Relaxed structures: Fm-3m DyH2(111) on P63/mmc La(0001)

1 cell of DyH2(111) on 1 of La(0001), with [1-10] along [11-20]; the film is strained by +2.6% and +2.6% in the plane and −0.7% along its normal. The learned potential PET-MAD placed the film on the substrate, for up to three pairs of terminations. DFT then relaxed up to 6 Å on each side of the interface, with the rest of the substrate held and the rest of the film rigid, and the same atoms of each slab alone.

The interface (4 Dy, 8 H and 4 La atoms), relaxed in r2SCAN+rVV10:
16
Lattice="3.7503 0 0 -1.8751 3.2478 0 0 0 34.56" pbc="T T F"
La 0.004 2.159 6.604
La -1.863 3.236 9.373
La 0.163 2.001 12.483
La 2.075 0.927 15.513
H 2.068 0.921 17.969
Dy -1.682 3.088 18.619
H 0.194 2.003 19.359
H -1.683 3.094 20.855
Dy 0.19 2.015 21.591
H 2.067 0.932 22.296
H 0.191 2.023 23.81
Dy 2.068 0.937 24.534
H -1.684 3.105 25.279
H 2.062 0.939 26.831
Dy -1.683 3.103 27.467
H 0.194 2.028 28.369

The strained slab of Fm-3m DyH2(111) alone (4 Dy and 8 H atoms), relaxed in r2SCAN+rVV10:
12
Lattice="3.7503 0 0 -1.8751 3.2478 0 0 0 24" pbc="T T F"
H 2.043 1.827 6.764
Dy 0.165 0.745 7.678
H 0.167 2.909 8.25
H 0.169 0.742 9.826
Dy 0.171 2.906 10.523
H 2.043 1.825 11.269
H 0.172 2.905 12.761
Dy 2.048 1.819 13.485
H 0.171 0.739 14.231
H 2.042 1.821 15.782
Dy 0.172 0.737 16.419
H 0.174 2.91 17.321
